Relaxed structures: Fd-3m LaRu2(100) on Pm-3m LiTl(100)

2 cells of LaRu2(100) on 5 of LiTl(100), with [010] along [012]; the film is strained by +0.1% and +0.1% in the plane and +0.0% along its normal. The learned potential PET-MAD placed the film on the substrate, for up to three pairs of terminations. DFT then relaxed up to 6 Å on each side of the interface, with the rest of the substrate held and the rest of the film rigid, and the same atoms of each slab alone.

The interface (14 La, 20 Li, 28 Ru and 20 Tl atoms), relaxed in r2SCAN+rVV10:
82
Lattice="3.4298 6.8595 0 -6.8595 3.4298 0 0 0 40.32" pbc="T T F"
Li -3.439 3.428 7.13
Li -0.009 3.428 7.13
Li -3.439 6.858 7.13
Li -0.01 6.858 7.13
Li 3.42 6.858 7.13
Tl -1.722 1.714 8.598
Tl -5.152 5.144 8.598
Tl -1.722 5.144 8.598
Tl 1.707 5.144 8.598
Tl -1.722 8.574 8.598
Li -0.001 0.002 10.31
Li -3.431 3.432 10.31
Li -0.001 3.432 10.31
Li -3.431 6.862 10.31
Li -0.002 6.862 10.31
Tl -1.715 1.715 11.97
Tl -5.145 5.145 11.97
Tl -1.715 5.145 11.97
Tl 1.715 5.145 11.97
Tl -1.715 8.574 11.97
Li 0 0 13.685
Li -3.43 3.43 13.685
Li 0 3.43 13.685
Li -3.43 6.859 13.685
Li 0 6.859 13.685
Tl -1.737 1.789 15.521
Tl 1.705 5.015 15.564
Tl -1.712 8.61 15.606
Tl -1.452 5.134 15.741
Tl -5.362 5.178 15.718
Li -3.366 6.739 17.24
Li -3.437 3.523 17.29
Li 3.221 6.651 17.414
Li 0.141 7.087 17.558
Tl -1.105 2.343 18.568
Li 0.988 4.269 18.555
Tl -1.915 8.565 18.994
Tl -4.929 4.872 19.208
Tl -1.883 5.378 19.171
Tl 1.666 6.585 20.104
Ru 0.089 2.162 21.14
Ru -0.186 4.538 21.182
Ru -1.185 7.116 21.3
Ru -5.708 3.102 21.375
La -2.789 2.671 21.596
La -4.11 7.314 21.685
Ru -0.676 0.392 22.864
Ru -2.214 5.371 22.921
Ru 0.584 6.289 22.85
Ru -4.654 4.655 22.998
La -0.059 3.318 23.971
La -1.771 8.442 23.971
Ru -2.12 1.311 24.848
Ru -3.069 3.7 24.816
Ru 1.992 5.392 24.836
Ru -3.951 6.409 24.855
La -0.904 5.894 25.825
La -6.05 4.15 25.855
Ru -3.873 2.059 26.807
Ru -1.333 2.842 26.822
Ru 1.271 3.774 26.807
Ru -3.048 7.987 26.822
La -3.459 5.01 27.817
La 1.686 6.725 27.817
Ru 0.363 2.101 28.688
Ru -5.583 2.906 28.738
Ru -0.439 4.621 28.738
Ru -1.352 7.245 28.688
La -2.584 2.458 29.66
La -4.299 7.603 29.66
Ru -0.456 0.333 30.617
Ru -2.171 5.478 30.617
Ru -4.9 4.563 30.761
Ru 0.245 6.278 30.761
La -0.006 3.344 31.666
La -1.721 8.488 31.666
Ru -2.272 1.265 32.417
Ru -3.119 3.692 32.391
Ru 2.026 5.407 32.391
Ru -3.986 6.41 32.417
La -0.107 0.485 33.598
La -1.822 5.63 33.598

The strained slab of Fd-3m LaRu2(100) alone (14 La and 28 Ru atoms), relaxed in r2SCAN+rVV10:
42
Lattice="3.4298 6.8595 0 -6.8595 3.4298 0 0 0 25.6" pbc="T T F"
La -2.55 2.53 6.623
La -4.264 7.674 6.621
Ru 0.413 2.172 6.737
Ru -5.514 2.901 6.746
Ru -0.369 4.616 6.747
Ru -1.304 7.316 6.738
Ru -0.576 0.338 8.093
Ru -4.508 4.731 8.091
Ru -2.292 5.483 8.093
Ru 0.637 6.445 8.091
La 0.021 3.377 9.249
La -1.695 8.522 9.249
Ru 2.175 5.44 10.05
Ru -2.142 1.365 10.075
Ru -2.97 3.726 10.05
Ru -3.857 6.508 10.078
La -5.957 4.223 11.105
La -0.812 5.938 11.105
Ru -3.791 2.102 12.079
Ru -1.25 2.885 12.094
Ru 1.354 3.817 12.079
Ru -2.965 8.03 12.094
La -3.376 5.053 13.089
La 1.769 6.767 13.089
Ru 0.446 2.143 13.96
Ru -5.5 2.949 14.01
Ru -0.356 4.663 14.01
Ru -1.269 7.288 13.96
La -2.501 2.501 14.931
La -4.216 7.646 14.931
Ru -0.373 0.376 15.889
Ru -2.088 5.521 15.889
Ru -4.817 4.606 16.033
Ru 0.327 6.321 16.033
La 0.077 3.386 16.938
La -1.638 8.531 16.938
Ru -2.189 1.308 17.689
Ru -3.036 3.735 17.663
Ru 2.108 5.45 17.663
Ru -3.904 6.453 17.689
La -0.024 0.528 18.87
La -1.739 5.673 18.87

The interface (14 La, 20 Li, 28 Ru and 20 Tl atoms), relaxed in r2SCAN+rVV10:
82
Lattice="3.4298 6.8595 0 -6.8595 3.4298 0 0 0 40.32" pbc="T T F"
Tl -1.715 1.702 7.317
Tl -5.145 5.132 7.317
Tl -1.715 5.132 7.317
Tl 1.715 5.132 7.317
Tl -1.715 8.561 7.317
Li -3.428 3.425 9.188
Li 0.002 3.425 9.188
Li -3.428 6.855 9.188
Li 0.002 6.855 9.188
Li -3.428 10.285 9.188
Tl -1.719 1.711 10.757
Tl -5.149 5.141 10.757
Tl -1.719 5.141 10.757
Tl 1.71 5.141 10.757
Tl -1.719 8.57 10.757
Li 0 0 12.467
Li -3.43 3.43 12.467
Li 0 3.43 12.467
Li -3.43 6.859 12.467
Li 0 6.859 12.467
Tl -1.715 1.715 14.181
Tl -5.145 5.145 14.181
Tl -1.715 5.145 14.181
Tl 1.715 5.145 14.181
Tl -1.715 8.574 14.181
Li 0.008 3.436 15.967
Li -0.263 6.798 16.049
Li -6.578 3.49 16.06
Li -3.359 6.686 16.146
Li -3.499 3.606 16.15
Tl -1.85 1.735 17.445
Tl 1.87 5.141 17.459
Tl -4.936 5.107 18.424
Tl -1.92 5.214 18.404
Tl -1.692 8.613 18.465
Li 0.006 3.455 18.928
Li -0.244 0.256 18.988
Li 0.245 6.628 18.988
Li -2.54 2.514 20.13
Li -4.228 7.708 20.119
Ru 0.516 2.062 21.045
Ru -5.586 3.064 20.983
Ru -0.525 4.846 21.037
Ru -1.26 7.315 20.991
La -3.395 5.094 21.632
La 1.745 6.787 21.809
Ru -1.345 2.949 22.601
Ru 1.441 3.796 22.619
Ru -3.68 2.13 22.67
Ru -3.066 8.041 22.665
La -5.977 4.232 23.811
La -0.835 5.928 23.812
Ru -2.163 1.236 24.647
Ru -2.994 3.865 24.636
Ru -3.836 6.373 24.626
Ru 2.184 5.554 24.665
La 0.037 3.363 25.605
La -1.67 8.512 25.632
Ru -0.394 0.332 26.588
Ru -4.649 4.693 26.574
Ru -2.109 5.476 26.588
Ru 0.495 6.408 26.574
La -2.52 2.499 27.584
La -4.235 7.644 27.584
Ru 0.501 2.11 28.505
Ru -5.558 3.02 28.454
Ru -0.413 4.735 28.454
Ru -1.214 7.255 28.505
La -3.36 5.093 29.426
La 1.785 6.807 29.426
Ru -1.232 2.968 30.383
Ru -2.947 8.112 30.383
Ru -3.961 2.053 30.527
Ru 1.184 3.768 30.527
La -5.926 4.263 31.433
La -0.782 5.978 31.433
Ru -2.18 1.182 32.158
Ru -3.047 3.899 32.184
Ru 2.097 5.614 32.184
Ru -3.895 6.326 32.158
La -0.883 3.119 33.365
La -2.598 8.264 33.365

The interface (14 La, 20 Li, 28 Ru and 20 Tl atoms), relaxed in r2SCAN+rVV10:
82
Lattice="3.4298 6.8595 0 -6.8595 3.4298 0 0 0 40.32" pbc="T T F"
Li -3.439 3.428 7.027
Li -0.009 3.428 7.027
Li -3.439 6.858 7.027
Li -0.01 6.858 7.027
Li 3.42 6.858 7.027
Tl -1.722 1.714 8.495
Tl -5.152 5.144 8.495
Tl -1.722 5.144 8.495
Tl 1.707 5.144 8.495
Tl -1.722 8.574 8.495
Li -0.001 0.002 10.207
Li -3.431 3.432 10.207
Li -0.001 3.432 10.207
Li -3.431 6.862 10.207
Li -0.002 6.862 10.207
Tl -1.715 1.715 11.868
Tl -5.145 5.145 11.868
Tl -1.715 5.145 11.868
Tl 1.715 5.145 11.868
Tl -1.715 8.574 11.868
Li 0 0 13.583
Li -3.43 3.43 13.583
Li 0 3.43 13.583
Li -3.43 6.859 13.583
Li 0 6.859 13.583
Tl -1.735 5.146 15.28
Tl -5.19 5.08 15.502
Tl -1.605 1.813 15.615
Tl -1.609 8.568 15.575
Tl 1.505 5.167 15.697
Li -3.372 6.793 17.111
Li -3.402 10.172 17.442
Li -3.533 3.516 17.524
Li 0.508 7.556 17.935
Li 0.682 2.858 17.968
Tl -1.073 5.198 18.184
Tl -2.015 8.272 19.163
Tl 1.771 5.573 19.515
Tl -1.516 2.485 19.674
Tl -4.052 5.203 19.708
Ru 0.797 3.387 20.787
Ru -3.712 2.075 21.135
La -6.488 3.78 21.476
La -1.207 5.72 21.479
Ru -4.43 6.166 22.45
Ru 1.64 5.189 22.552
Ru 0.844 7.514 22.634
Ru -3.684 3.886 22.684
La -0.643 2.981 23.474
La -2.295 8.14 23.602
Ru -5.322 4.297 24.446
Ru -2.558 5.171 24.522
Ru -0.126 6.038 24.484
Ru 2.517 6.917 24.548
La -3.146 2.15 25.529
La -4.865 7.292 25.503
Ru -1.048 4.373 26.424
Ru -2.763 9.518 26.424
Ru -0.105 1.753 26.487
Ru -1.82 6.897 26.487
La -3.989 4.719 27.44
La 1.156 6.434 27.44
Ru -1.835 2.627 28.348
Ru -3.55 7.772 28.348
Ru 0.705 3.41 28.362
Ru -1.01 8.555 28.362
La -6.561 3.869 29.345
La -1.417 5.584 29.345
Ru -4.501 6.242 30.265
Ru 0.644 7.957 30.265
Ru -3.558 3.463 30.356
Ru 1.587 5.178 30.356
La -0.567 3.024 31.353
La -2.282 8.169 31.353
Ru -5.168 4.449 32.165
Ru -2.877 5.208 32.175
Ru -0.024 6.164 32.165
Ru 2.268 6.923 32.175
La -3.176 2.29 33.435
La 1.969 4.005 33.435
Ru -1.123 4.7 33.671
Ru -2.837 9.845 33.671

The strained slab of Fd-3m LaRu2(100) alone (14 La and 28 Ru atoms), relaxed in r2SCAN+rVV10:
42
Lattice="3.4298 6.8595 0 -6.8595 3.4298 0 0 0 25.92" pbc="T T F"
Ru -1.748 8.29 6.683
La -1.548 5.775 6.781
La -6.581 3.902 6.915
Ru -4.213 7.668 7.053
Ru 0.504 7.986 8.129
Ru -3.637 3.408 8.158
Ru -4.398 5.634 8.201
Ru 1.316 5.786 8.2
La -0.596 3.159 9.047
La -2.443 8.2 9.337
Ru -5.478 4.356 10.078
Ru -2.64 5.22 10.054
Ru -0.324 6.082 10.073
Ru 2.462 7.09 10.053
La -3.167 2.261 11.13
La 1.897 3.94 11.137
Ru -0.136 1.831 12.121
Ru -1.079 4.451 12.058
Ru -1.851 6.975 12.121
Ru -2.794 9.596 12.058
La -4.02 4.797 13.074
La 1.125 6.512 13.074
Ru -1.866 2.705 13.982
Ru 0.674 3.488 13.997
Ru -3.581 7.849 13.982
Ru -1.041 8.633 13.997
La -6.593 3.947 14.98
La -1.448 5.662 14.98
Ru -4.532 6.32 15.9
Ru 0.613 8.035 15.9
Ru -3.589 3.541 15.991
Ru 1.555 5.255 15.991
La -0.598 3.102 16.987
La -2.313 8.247 16.987
Ru -5.2 4.527 17.799
Ru -2.908 5.286 17.809
Ru -0.055 6.242 17.799
Ru 2.236 7.001 17.809
La -3.207 2.368 19.069
La 1.938 4.083 19.069
Ru -1.154 4.778 19.305
Ru -2.869 9.923 19.305
